Relaxed structures: Fm-3m Co(111) on Fd-3m C(111)

1 cell of Co(111) on 1 of C(111), with [1-10] along [10-1]; the film is strained by +1.6% and +1.6% in the plane and −1.8% along its normal. The learned potential PET-MAD placed the film on the substrate, for up to three pairs of terminations. DFT then relaxed up to 6 Å on each side of the interface, with the rest of the substrate held and the rest of the film rigid, and the same atoms of each slab alone.

The interface (C14Co6H), relaxed in r2SCAN+rVV10:
21
Lattice="2.5165 0 0 -1.2582 2.1793 0 0 0 40.32" pbc="T T F"
H 1.26 0.726 7.281
C 1.259 0.726 8.381
C 0.001 1.452 8.865
C 0 1.452 10.407
C -1.258 2.179 10.919
C 0 0 12.457
C 1.258 0.726 12.971
C 1.258 0.726 14.512
C 0 1.453 15.025
C 0 1.453 16.566
C 0 0 17.08
C -0.001 0.001 18.623
C 1.258 0.728 19.127
C 1.257 0.727 20.701
C -0.001 1.454 21.169
Co 0 1.452 23.165
Co 1.26 0.725 25.099
Co 2.514 0.001 27.107
Co -0.005 1.455 29.108
Co 1.253 0.729 31.094
Co 2.511 0.002 33.08

The strained slab of Fm-3m Co(111) alone (Co6), relaxed in r2SCAN+rVV10:
6
Lattice="2.5165 0 0 -1.2582 2.1793 0 0 0 23.04" pbc="T T F"
Co -0.014 1.461 6.575
Co 1.248 0.732 8.493
Co 2.511 0.003 10.517
Co -0.003 1.455 12.513
Co 1.255 0.728 14.499
Co 2.514 0.002 16.485
